Relaxed point defects in RuAsSe (P21/c)

Each is one defect in a periodic cell, named by the atoms that it adds and removes. Nearby atoms may have rearranged, and its site needn't be the most stable one. Unless it was free, the lattice is the bulk crystal's, which may come from another functional.

One As vacancy (As23Ru24Se24), relaxed in r2SCAN+rVV10:
71
Lattice="1.2771 0 11.3757 8.487 -6.0713 -5.6188 19.5282 0 11.5137" pbc="T T T"
As 6.086 -3.855 -2.085
Se 8.894 -5.308 -1.716
Ru 11.198 -6.056 -1.585
Se 4.453 -2.255 -1.021
As 1.181 -0.793 -0.677
As 11.004 -5.264 0.774
Se 7.703 -3.802 1.093
Ru 10.001 -3.042 1.225
Ru 0.969 -0.014 1.677
Ru 19.29 -5.995 1.809
Se 3.258 -0.765 1.802
As 6.059 -2.222 2.197
As 9.787 -3.833 3.608
As 15.869 -3.837 3.657
Se 12.581 -5.286 4.008
Se 18.674 -5.288 4.042
Ru 14.874 -6.052 4.134
Ru 20.965 -6.048 4.157
Ru 5.866 -3.019 4.567
Ru 11.93 -3.02 4.605
Se 8.174 -2.268 4.727
Se 14.221 -2.271 4.726
As 4.866 -0.797 5.032
As 14.657 -5.256 6.491
As 20.759 -5.271 6.524
Se 17.469 -3.804 6.879
Se 11.266 -3.667 6.893
Ru 7.583 -3.087 6.976
Ru 19.772 -3.05 7.004
Ru 13.664 -3.046 6.952
Ru 4.669 -0.012 7.391
Se 6.995 -0.795 7.556
Se 13.061 -0.757 7.555
As 15.815 -2.232 7.949
As 13.453 -3.828 9.304
As 19.549 -3.838 9.358
Se 16.267 -5.296 9.708
Se 22.346 -5.3 9.743
Ru 18.567 -6.059 9.841
Ru 24.639 -6.063 9.883
Ru 9.444 -3.058 10.272
Ru 15.609 -3.023 10.308
Se 11.762 -2.268 10.322
Ru 21.694 -3.024 10.353
Se 17.907 -2.263 10.437
As 8.523 -0.813 10.727
As 14.612 -0.809 10.778
As 18.37 -5.269 12.202
As 24.45 -5.271 12.241
Se 15.066 -3.811 12.537
Se 21.146 -3.808 12.578
Ru 17.364 -3.055 12.671
Ru 23.447 -3.052 12.722
Ru 8.329 -0.007 13.095
Ru 14.415 -0.019 13.137
Se 10.624 -0.773 13.22
Se 16.71 -0.782 13.27
As 13.414 -2.238 13.614
As 19.494 -2.226 13.672
As 23.248 -3.829 15.084
Se 26.035 -5.297 15.466
Ru 28.326 -6.06 15.592
Ru 19.293 -3.021 16.027
Se 21.594 -2.259 16.15
As 12.232 -0.783 16.453
As 18.303 -0.806 16.492
As 28.122 -5.282 17.957
Se 24.858 -3.809 18.312
Ru 18.103 -0.01 18.85
Se 20.4 -0.77 18.982
As 23.193 -2.224 19.375
